Relaxed structures: Pm-3m ErMg(110) on Pnma GeS(001)

2 cells of ErMg(110) on 1 of GeS(001), with [001] along [010]; the film is strained by −0.8% and −3.9% in the plane and +1.7% along its normal. The learned potential PET-MAD placed the film on the substrate, for up to three pairs of terminations. DFT then relaxed up to 6 Å on each side of the interface, with the rest of the substrate held and the rest of the film rigid, and the same atoms of each slab alone.

The interface (10 Er, 20 Ge, 10 Mg and 20 S atoms), relaxed in r2SCAN+rVV10:
60
Lattice="3.6021 0 0 0 10.5188 0 0 0 50.4" pbc="T T F"
Ge 2.708 0.469 7.619
S 0.908 1.477 8.889
S 2.705 8.924 8.903
Ge 0.899 3.919 9.377
Ge 0.903 9.251 10.498
S 2.7 3.632 10.956
S 0.902 6.888 11.081
Ge 2.708 1.262 11.685
Ge 2.705 6.58 12.673
S 0.909 1.608 13.272
S 2.702 8.924 13.38
Ge 0.9 3.96 13.929
Ge 0.9 9.219 14.976
S 2.702 3.664 15.524
S 0.9 6.854 15.585
Ge 2.702 1.299 16.134
Ge 2.702 6.559 17.18
S 0.9 1.595 17.729
S 2.702 8.924 17.79
Ge 0.9 3.96 18.338
Ge 0.9 9.219 19.385
S 2.702 3.664 19.934
S 0.9 6.854 19.994
Ge 2.702 1.299 20.543
Ge 2.702 6.559 21.59
S 0.9 1.595 22.138
S 2.702 8.924 22.199
Ge 0.9 3.96 22.748
Ge 0.9 9.219 23.794
S 0.901 6.775 24.131
S 2.701 3.626 24.374
Ge 2.703 1.192 25.437
Ge 2.702 5.889 25.534
S 0.902 1.512 26.889
S 0.901 4.823 27.411
S 2.702 8.093 27.634
Ge 0.901 6.806 28.521
Ge 0.902 3.564 29.4
Ge 2.703 5.15 30.183
S 2.703 0.109 30.397
Er 2.703 7.999 30.428
Er 2.703 2.522 31.439
Mg 0.902 10.331 32.005
Mg 0.902 5.323 32.099
Mg 0.902 7.852 33.835
Mg 0.902 2.575 34.232
Er 2.703 5.194 34.618
Er 2.703 10.474 34.63
Er 2.704 2.579 37.192
Mg 0.903 5.209 37.192
Er 2.704 7.838 37.192
Mg 0.903 10.468 37.192
Mg 0.902 2.582 39.86
Mg 0.902 7.841 39.86
Er 2.698 5.21 39.985
Er 2.698 10.469 39.985
Er 2.705 2.57 42.531
Er 2.705 7.829 42.531
Mg 0.902 5.2 42.743
Mg 0.902 10.459 42.743

The strained slab of Pm-3m ErMg(110) alone (10 Er and 10 Mg atoms), relaxed in r2SCAN+rVV10:
20
Lattice="3.6021 0 0 0 10.5188 0 0 0 25.6" pbc="T T F"
Mg 0.905 5.168 7.166
Mg 0.905 10.427 7.166
Er 2.706 2.538 7.67
Er 2.706 7.797 7.67
Er 2.705 5.168 9.977
Er 2.705 10.428 9.977
Mg 0.904 2.539 10.249
Mg 0.904 7.798 10.249
Er 2.706 2.539 12.802
Mg 0.905 5.168 12.802
Er 2.706 7.798 12.802
Mg 0.905 10.428 12.802
Mg 0.904 2.541 15.47
Mg 0.904 7.801 15.47
Er 2.7 5.169 15.595
Er 2.7 10.429 15.595
Er 2.707 2.53 18.141
Er 2.707 7.789 18.141
Mg 0.904 5.16 18.353
Mg 0.904 10.419 18.353
